Relaxed structures from a DFT study of Cl on O's site in amorphous In-Zn oxide (In:Zn = 1:1)

They can include metastable forms and reference structures, such as a clean host or a free molecule. Learned potentials proposed many of the starting structures, and made any amorphous part.

A periodic cell (ClIn36O89Zn36, charge +1), relaxed in r2SCAN:
162
Lattice="12.6765 0 0 0 12.6765 0 0 0 12.6765" pbc="T T T"
Zn 12.505 10.947 0.032
O 12.54 1.59 0.132
O 11.873 5.033 0.144
O 11.537 9.199 0.149
Zn 1.734 1.819 0.488
O 8.672 5.024 0.567
Zn 7.008 10.198 0.762
O 0.906 7.47 0.907
In 1.111 5.318 0.953
O 5.659 6.588 0.98
In 4.369 4.923 1.155
Zn 7.627 6.444 1.358
O 3.466 9.839 1.377
Zn 10.398 5.087 1.499
O 9.609 0.372 1.635
Zn 11.59 0.983 1.688
Zn 2.447 8.22 1.739
O 8.877 9.682 1.707
O 2.355 0.476 1.842
Zn 11.943 8.098 1.784
O 12.247 11.724 1.797
In 4.037 11.879 1.761
O 4.957 1.163 1.851
O 7.508 2.395 1.917
O 10.887 3.146 1.869
O 1.719 3.304 1.886
O 6.191 11.292 2.079
Zn 6.816 0.553 2.258
O 10.487 6.856 2.258
In 10.304 11.129 2.441
O 3.364 6.515 2.471
Zn 9.373 2.21 2.607
Zn 3.327 2.291 2.665
Zn 5.228 7.368 2.668
O 0.407 5.621 2.886
O 4.731 3.844 2.951
Zn 1.025 12.475 2.97
O 7.482 6.981 3.216
O 11.224 9.312 3.229
In 0.06 3.468 3.292
In 9.233 8.294 3.315
Zn 6.735 3.413 3.387
O 12.424 1.362 3.553
O 1.714 8.588 3.562
O 5.022 8.752 3.893
Zn 3.238 9.704 3.921
Zn 11.468 6.26 3.98
In 6.339 10.495 4.037
O 4.034 11.508 3.995
In 1.975 6.376 4.116
O 6.784 0.052 4.232
Zn 0.168 9.648 4.225
O 8.551 2.655 4.328
O 11.127 4.393 4.277
O 10.209 12.01 4.352
O 3.309 1.786 4.536
O 8.252 9.72 4.619
O 0.867 11.455 4.605
Zn 4.529 4.589 4.797
In 4.905 0.631 4.908
O 1.333 4.165 4.946
O 6.483 4.566 4.926
O 9.852 7.053 4.999
In 7.913 6.118 5.13
In 11.867 0.31 5.307
O 0.35 6.887 5.424
O 3.693 6.237 5.489
In 8.112 1.041 5.567
In 10.054 3.522 5.715
In 9.57 10.815 5.915
In 2.1 2.652 6.05
In 4.73 8.161 5.971
O 2.942 9.455 5.976
O 12.33 9.323 6.112
O 5.936 10.016 6.06
In 2.425 11.561 6.093
O 10.186 1.522 6.233
O 1.094 0.818 6.272
Zn 11.034 7.875 6.298
O 6.304 1.943 6.375
Zn 0.306 5.169 6.363
O 6.746 7.334 6.369
Zn 1.357 8.364 6.517
O 3.913 3.534 6.679
O 8.659 4.772 6.659
Zn 7.66 9.002 6.727
Zn 6.881 3.853 6.831
O 4.359 12.526 6.823
O 8.101 12.088 6.91
O 11.048 11.916 7.051
O 11.456 4.261 7.15
O 9.556 9.143 7.181
Zn 12.171 10.486 7.579
In 6.137 11.344 7.586
In 3.646 5.418 7.692
In 4.756 1.936 7.833
O 1.576 5.618 7.777
O 1.294 11.385 7.94
O 11.397 7.006 8.049
O 4.496 7.418 7.975
O 1.391 2.833 8.146
O 5.868 4.907 8.125
Zn 9.964 5.488 8.065
In 9.837 0.616 8.194
In 1.009 0.75 8.388
In 6.554 6.964 8.501
O 1.716 8.488 8.495
O 8.447 2.132 8.615
O 6.73 9.467 8.61
Zn 0.571 6.902 8.776
In 12.214 3.497 8.919
O 8.609 6.738 8.931
O 3.127 1.175 8.996
O 11.71 1.341 9.13
In 10.15 8.263 9.156
Zn 3.616 8.511 9.24
O 11.801 9.907 9.4
O 6.055 12.17 9.501
O 5.513 2.278 9.745
In 1.281 10.155 9.704
Zn 7.218 1.176 9.838
O 10.594 4.587 9.784
O 3.585 4.804 9.81
O 3.47 10.428 9.87
O 8.986 12.374 9.898
Zn 9.293 3.149 9.996
In 2.432 3.094 10.215
Zn 10.436 11.045 10.225
In 4.034 12.439 10.187
In 5.698 4.352 10.266
O 9.158 9.552 10.401
In 7.226 10.473 10.418
O 6.283 6.419 10.53
O 7.808 4.179 10.725
O 0.717 6.704 10.708
O 0.467 3.455 10.76
Cl 1.3 12.583 10.851
Zn 11.675 5.743 11.035
Zn 2.681 6.248 10.983
Zn 11.798 1.035 11.085
In 8.462 6.157 11.072
O 10.343 7.184 11.104
O 3.717 7.883 11.126
O 9.87 2.255 11.715
O 1.353 9.896 11.786
O 11.08 12.011 11.757
O 7.161 1.302 11.895
O 3.146 2.061 11.86
Zn 5.713 7.62 11.923
Zn 0.34 8.204 11.869
O 5.852 9.578 11.917
In 3.676 9.874 11.974
In 9.108 0.243 12.171
O 8.146 11.096 12.21
O 4.366 12.118 12.208
In 9.544 8.916 12.403
In 5.082 1.615 12.453
Zn 11.481 3.185 12.521
O 5.598 3.728 12.464
O 2.796 5.098 12.514
O 7.904 7.66 12.513
In 7.771 3.243 12.644

A periodic cell (ClIn36O89Zn36, charge +1), relaxed in HSE06:
162
Lattice="12.6765 0 0 0 12.6765 0 0 0 12.6765" pbc="T T T"
In 7.685 3.28 0.008
Zn 12.496 10.936 0.022
O 12.562 1.575 0.123
O 11.556 9.166 0.14
O 11.88 5.022 0.157
Zn 1.749 1.804 0.49
O 8.659 4.977 0.64
Zn 7.038 10.219 0.745
O 0.928 7.458 0.926
In 1.105 5.31 0.974
O 5.66 6.585 0.992
In 4.362 4.938 1.171
O 3.471 9.846 1.333
Zn 7.626 6.431 1.368
Zn 10.404 5.069 1.517
O 9.63 0.366 1.629
O 8.921 9.676 1.649
Zn 11.607 0.974 1.681
In 4.051 11.868 1.736
O 4.955 1.153 1.802
Zn 11.957 8.087 1.787
Zn 2.465 8.229 1.752
O 12.261 11.711 1.795
O 2.377 0.464 1.851
O 7.502 2.386 1.93
O 10.902 3.121 1.883
O 1.716 3.296 1.893
O 6.205 11.278 2.084
Zn 6.793 0.548 2.264
O 10.496 6.851 2.267
In 10.324 11.123 2.424
O 3.38 6.522 2.498
Zn 9.368 2.196 2.607
Zn 3.335 2.278 2.668
Zn 5.24 7.362 2.692
O 4.737 3.849 2.944
O 0.428 5.609 2.904
Zn 1.032 12.475 2.974
O 7.503 7.001 3.223
O 11.234 9.309 3.219
In 0.07 3.458 3.306
In 9.249 8.308 3.304
Zn 6.742 3.419 3.402
O 12.437 1.357 3.567
O 1.73 8.599 3.574
O 5.028 8.751 3.916
Zn 11.469 6.251 3.995
Zn 3.245 9.716 3.958
In 6.335 10.496 4.038
O 4.074 11.496 3.951
In 1.978 6.4 4.116
O 6.761 0.074 4.244
Zn 0.167 9.657 4.235
O 8.544 2.661 4.336
O 11.13 4.379 4.275
O 10.259 11.979 4.334
O 3.331 1.796 4.546
O 8.264 9.754 4.564
O 0.906 11.451 4.615
Zn 4.53 4.6 4.792
In 4.874 0.588 4.91
O 6.487 4.604 4.922
O 1.326 4.132 4.959
O 9.851 7.076 4.997
In 7.92 6.149 5.134
In 11.863 0.31 5.305
O 0.361 6.881 5.42
O 3.69 6.246 5.491
In 8.072 1.076 5.583
In 10.058 3.524 5.714
In 9.535 10.842 5.887
In 4.743 8.168 5.979
O 2.955 9.464 6
In 2.103 2.632 6.051
O 12.347 9.322 6.123
O 5.954 10.023 6.063
In 2.394 11.545 6.144
O 10.162 1.525 6.219
O 1.088 0.811 6.285
Zn 11.023 7.903 6.306
O 6.287 1.959 6.396
Zn 0.325 5.161 6.362
O 6.758 7.348 6.384
Zn 1.362 8.36 6.527
O 8.668 4.785 6.64
O 3.894 3.535 6.697
Zn 6.88 3.874 6.814
Zn 7.654 9.019 6.794
O 4.333 12.507 6.814
O 8.079 12.104 6.878
O 11.024 11.925 7.027
O 11.461 4.258 7.146
O 9.556 9.185 7.18
Zn 12.126 10.492 7.581
In 6.137 11.362 7.578
In 3.632 5.417 7.692
In 4.747 1.95 7.836
O 1.582 5.648 7.774
O 4.502 7.414 7.97
O 1.262 11.39 7.956
O 1.389 2.826 8.143
O 5.857 4.9 8.125
Zn 9.972 5.493 8.063
O 11.373 7.028 8.057
In 9.838 0.624 8.184
In 1.004 0.755 8.393
In 6.54 6.92 8.489
O 1.702 8.498 8.507
O 8.464 2.133 8.632
O 6.74 9.524 8.616
Zn 0.553 6.91 8.784
In 12.202 3.477 8.906
O 8.591 6.758 8.921
O 3.132 1.167 8.984
O 11.715 1.337 9.107
In 10.129 8.277 9.164
Zn 3.597 8.501 9.235
O 11.78 9.902 9.398
O 6.035 12.193 9.477
O 5.509 2.301 9.73
In 1.261 10.159 9.701
Zn 7.212 1.187 9.832
O 10.594 4.576 9.765
O 3.579 4.79 9.809
O 3.457 10.426 9.863
O 8.997 12.358 9.86
Zn 9.293 3.143 10.035
In 2.42 3.089 10.201
Zn 10.415 11.033 10.247
In 4.02 12.423 10.162
In 5.687 4.348 10.266
In 7.227 10.495 10.418
O 6.275 6.406 10.516
O 9.147 9.531 10.46
O 0.471 3.481 10.728
O 0.714 6.694 10.71
O 7.807 4.186 10.762
Cl 1.29 12.587 10.829
Zn 11.683 5.711 11.036
Zn 2.677 6.233 10.996
In 8.447 6.157 11.039
Zn 11.76 1.034 11.083
O 10.33 7.146 11.086
O 3.716 7.877 11.118
O 9.962 2.195 11.663
O 3.143 2.064 11.836
O 1.355 9.9 11.764
O 11.067 11.999 11.767
O 7.167 1.363 11.887
Zn 5.716 7.61 11.923
Zn 0.387 8.194 11.885
O 5.865 9.564 11.906
In 3.693 9.868 11.948
In 9.111 0.268 12.173
O 8.054 11.212 12.176
O 4.363 12.124 12.174
In 5.069 1.608 12.422
In 9.587 8.817 12.409
O 5.559 3.736 12.46
O 7.921 7.612 12.506
Zn 11.502 3.168 12.553
O 2.792 5.12 12.552
